Relaxed structures from a DFT study of an O vacancy holding one H in amorphous InGaZnO4 (cooled at 270 K/ps)

They can include metastable forms and reference structures, such as a clean host or a free molecule. Learned potentials proposed many of the starting structures, and made any amorphous part.

A periodic cell (Ga24HIn24O95Zn24, charge +1), relaxed in r2SCAN:
168
Lattice="12.9055 0 0 0 12.9055 0 0 0 12.9055" pbc="T T T"
Zn 11.752 1.935 0.07
O 6.06 9.655 0.141
Zn 10.96 11.155 0.11
Ga 4.019 2.832 0.319
In 10.215 7.682 0.294
O 0.5 0.901 0.433
O 2.934 9.886 0.582
Zn 1.37 11.294 0.74
In 3.685 6.283 0.804
In 0.422 6.933 0.848
O 12.572 10.539 0.917
O 10.603 5.665 0.976
O 5.45 12.512 0.971
O 1.135 4.965 1.114
O 7.995 3.902 1.21
H 5.985 5.796 1.163
O 9.167 11.304 1.236
O 8.472 8.527 1.301
In 9.446 0.544 1.554
O 5.482 2.881 1.562
O 10.601 2.465 1.661
O 2.988 2.274 1.942
Zn 9.707 4.21 1.88
Ga 6.423 4.463 1.864
O 11.695 7.897 1.905
Ga 1.406 1.215 2.006
In 6.491 8.57 1.959
O 4.562 7.799 2.108
O 1.866 7.658 2.244
Ga 3.126 9.015 2.192
O 1.934 12.39 2.264
O 3.756 5.189 2.635
Zn 12.255 9.655 2.574
Zn 6.456 11.938 2.607
Zn 9.055 9.94 2.709
In 1.933 4.161 2.861
O 7.875 0.375 2.997
In 4.748 1.657 3.019
O 0.574 2.522 3.007
O 11.037 0.254 3.078
Zn 10.711 6.69 3.103
O 7.09 10.196 3.245
In 11.509 2.272 3.625
O 3.642 9.959 3.64
O 6.61 4.942 3.666
O 9.532 5.176 3.654
O 10.693 10.202 3.844
O 4.933 12.656 3.779
In 4.646 6.507 3.975
O 6.537 7.528 3.961
O 0.67 9.433 3.992
In 2.915 11.827 3.965
O 9.204 7.759 4.092
Ga 8.017 6.255 4.186
In 1.26 7.426 4.211
Ga 11.063 11.93 4.384
O 9.481 2.319 4.473
O 1.561 5.366 4.548
O 12.075 7.137 4.608
Ga 8.496 0.789 4.655
O 4.735 2.701 4.76
O 2.377 0.716 4.863
O 11.68 4.109 5.207
O 3.207 7.729 5.171
In 6.867 9.206 5.241
O 12.733 11.929 5.211
In 6.118 4.046 5.516
In 10.418 8.64 5.537
O 12.584 1.794 5.648
In 9.554 4.037 5.61
Ga 0.467 10.234 5.611
Zn 5.489 12.271 5.631
O 9.889 12.73 5.641
Ga 3.579 9.473 5.739
O 7.241 0.252 5.911
Ga 0.87 0.395 5.865
O 7.949 5.394 5.916
O 4.707 5.542 5.894
Ga 11.956 5.832 5.857
O 5.21 10.371 5.868
O 2.229 10.744 5.914
Zn 3.426 1.99 5.952
O 8.675 9.87 5.999
Zn 2.631 5.257 6.176
Ga 0.307 3.386 6.485
O 12.065 9.436 6.631
Zn 10.873 1.295 6.748
O 2.27 3.345 6.742
O 10.506 6.605 6.784
O 6.491 7.943 6.941
O 4.717 0.592 7.046
O 0.322 5.209 7.032
O 6.795 2.933 7.065
In 8.652 11.633 7.058
O 9.915 2.848 7.282
O 1.697 0.546 7.522
Zn 8.477 6.373 7.52
Ga 6.517 1.179 7.642
In 4.772 6.957 7.577
O 3.528 8.813 7.782
O 12.007 0.339 7.933
O 2.982 6.017 7.982
Ga 3.373 0.248 8.287
O 12.813 3.021 8.327
Zn 11.465 9.898 8.431
O 7.386 12.594 8.393
O 9.941 11.096 8.526
Zn 11.18 6.838 8.603
O 8.666 7.923 8.592
Ga 0.468 1.332 8.712
Zn 2.989 4.037 8.714
Zn 2.023 7.653 8.66
Ga 6.984 8.566 8.743
Zn 6.731 3.777 8.908
O 8.341 4.898 8.91
O 6.109 10.274 8.864
Ga 0.226 4.962 8.98
O 0.336 6.869 9.034
Ga 4.275 9.97 9.048
O 3.2 11.485 9.032
In 10.111 3.305 9.273
O 3.309 1.7 9.372
O 6.404 1.865 9.421
O 5.652 7.453 9.487
O 4.764 4.105 9.559
O 11.33 5.049 9.567
O 11.153 8.428 9.594
In 11.052 12.477 9.61
O 12.348 10.921 9.916
Ga 6.886 11.678 9.91
O 10.056 1.322 9.95
O 1.631 4.456 10.022
Ga 4.804 2.291 10.206
O 1.591 9.061 10.235
In 1.426 11.195 10.185
O 0.696 0.485 10.308
Zn 9.411 8.454 10.399
Zn 12.788 8.084 10.586
Ga 8.343 5.355 10.735
O 7.453 8.961 10.836
O 4.29 9.546 10.907
Zn 5.05 5.293 11.138
O 8.269 11.727 11.109
O 5.588 12.275 11.127
O 9.439 3.842 11.261
O 6.829 4.517 11.277
Ga 5.769 8.358 11.32
Zn 9.117 0.564 11.419
O 9.379 6.667 11.413
Zn 2.74 8.593 11.754
Ga 1.615 0.828 11.858
In 11.107 5.089 11.862
O 5.192 2.028 11.983
O 12.414 3.479 11.989
O 2.363 11.994 11.981
O 2.546 2.33 12.11
In 1.52 4.189 12.063
O 4.999 6.952 12.14
O 12.117 7.017 12.058
O 10.109 9.504 12.117
Zn 7.806 3.186 12.377
Ga 6.207 0.556 12.472
O 3.725 4.534 12.54
O 2.123 6.991 12.478
In 4.452 11.087 12.542
In 8.143 10.182 12.567
O 10.659 0.23 12.654
O 7.887 1.245 12.763

A periodic cell (Ga24HIn24O95Zn24, charge +1), relaxed in HSE06:
168
Lattice="12.9055 0 0 0 12.9055 0 0 0 12.9055" pbc="T T T"
Zn 11.749 1.925 0.068
O 6.077 9.631 0.135
Zn 10.957 11.131 0.113
Ga 4.025 2.823 0.341
In 10.209 7.659 0.301
O 0.512 0.905 0.406
O 2.945 9.915 0.587
Zn 1.362 11.33 0.738
In 3.737 6.286 0.795
In 0.443 6.944 0.844
O 12.578 10.537 0.923
O 5.473 12.462 0.944
O 10.577 5.655 0.957
O 1.116 4.974 1.102
O 7.974 3.91 1.187
H 5.965 5.783 1.207
O 9.158 11.294 1.209
O 8.475 8.512 1.314
In 9.457 0.525 1.545
O 5.465 2.866 1.611
O 10.587 2.455 1.664
Zn 9.685 4.204 1.872
Ga 6.421 4.439 1.894
O 11.696 7.872 1.896
Ga 1.395 1.247 1.98
O 2.973 2.306 1.962
In 6.5 8.572 1.954
O 4.565 7.822 2.107
Ga 3.12 9.02 2.183
O 1.84 7.696 2.257
O 1.921 12.429 2.261
O 3.731 5.224 2.637
Zn 12.254 9.633 2.571
Zn 6.45 11.96 2.606
Zn 9.043 9.959 2.691
In 1.907 4.196 2.846
O 7.911 0.354 2.993
O 0.553 2.551 2.972
O 11.035 0.253 3.079
In 4.686 1.717 3.091
Zn 10.708 6.69 3.121
O 7.079 10.194 3.238
In 11.509 2.262 3.608
O 9.52 5.17 3.648
O 3.599 9.996 3.622
O 6.611 4.92 3.692
O 10.681 10.21 3.838
O 4.918 12.699 3.772
In 2.902 11.867 3.946
In 4.652 6.518 3.963
O 6.543 7.52 3.951
O 0.648 9.424 4.012
O 9.206 7.741 4.13
Ga 8.018 6.242 4.201
In 1.254 7.432 4.212
Ga 11.063 11.93 4.382
O 9.503 2.312 4.482
O 1.561 5.379 4.54
Ga 8.511 0.786 4.648
O 12.08 7.135 4.612
O 4.71 2.73 4.826
O 2.364 0.73 4.863
O 3.215 7.75 5.139
O 11.668 4.129 5.217
In 6.873 9.207 5.227
O 12.73 11.943 5.213
In 10.411 8.658 5.535
O 12.606 1.829 5.626
In 9.564 4.027 5.603
In 6.111 4.064 5.554
Ga 0.458 10.248 5.611
Zn 5.495 12.282 5.623
O 9.893 12.733 5.636
Ga 3.573 9.507 5.653
O 5.21 10.374 5.82
O 7.247 0.268 5.901
Ga 0.859 0.408 5.877
O 7.966 5.373 5.922
O 4.713 5.574 5.884
Ga 11.946 5.844 5.866
O 2.221 10.758 5.892
Zn 3.398 1.979 6.006
O 8.665 9.883 5.998
Zn 2.651 5.248 6.154
Ga 0.313 3.409 6.489
O 12.048 9.452 6.62
Zn 10.896 1.315 6.721
O 2.267 3.375 6.763
O 10.512 6.626 6.793
O 6.473 7.973 6.92
O 0.308 5.225 7.039
In 8.653 11.646 7.046
O 4.716 0.578 7.064
O 6.763 2.938 7.094
O 9.93 2.855 7.284
O 1.753 0.589 7.501
Zn 8.517 6.338 7.537
In 4.751 7.015 7.534
Ga 6.505 1.177 7.647
O 3.503 8.813 7.784
O 12.081 0.381 7.88
O 2.987 6.048 7.959
Ga 3.392 0.191 8.308
O 12.839 3.036 8.33
Zn 11.444 9.908 8.43
O 7.367 12.574 8.371
O 9.978 11.17 8.485
Zn 11.204 6.84 8.605
O 8.645 7.909 8.587
Ga 0.534 1.362 8.701
Zn 3.001 4.18 8.746
Zn 2.01 7.676 8.659
Ga 6.973 8.561 8.725
O 8.363 4.867 8.915
O 6.095 10.264 8.87
Zn 6.732 3.743 8.964
Ga 0.219 4.961 8.986
O 0.338 6.868 9.043
O 3.172 11.428 9.017
Ga 4.269 9.935 9.058
In 10.126 3.296 9.273
O 6.379 1.829 9.431
O 3.294 1.535 9.5
O 5.621 7.475 9.454
In 11.126 12.525 9.542
O 4.735 4.045 9.593
O 11.332 5.04 9.573
O 11.143 8.436 9.589
O 12.366 10.947 9.876
Ga 6.873 11.673 9.898
O 10.087 1.315 9.95
O 1.619 4.479 10.05
Ga 4.78 2.235 10.227
In 1.426 11.186 10.191
O 0.668 0.504 10.297
O 1.573 9.063 10.267
Zn 9.398 8.42 10.398
Zn 12.769 8.08 10.591
Ga 8.374 5.326 10.731
O 7.448 8.935 10.83
O 4.293 9.526 10.919
O 8.249 11.696 11.097
O 5.582 12.264 11.121
O 6.854 4.468 11.218
Zn 5.07 5.233 11.174
O 9.466 3.828 11.261
Ga 5.769 8.33 11.301
Zn 9.137 0.507 11.405
O 9.382 6.647 11.415
Ga 1.627 0.831 11.824
Zn 2.718 8.631 11.784
In 11.118 5.082 11.872
O 5.19 2.013 12.011
O 12.419 3.484 12.002
O 2.346 11.991 11.96
O 2.542 2.33 12.145
In 1.517 4.169 12.081
O 5.063 6.909 12.142
O 12.132 6.999 12.069
O 10.099 9.469 12.13
Zn 7.825 3.16 12.368
Ga 6.212 0.537 12.467
O 2.169 7.016 12.526
In 8.142 10.156 12.55
In 4.481 11.063 12.537
O 3.73 4.522 12.567
O 10.656 0.218 12.666
O 7.893 1.221 12.734
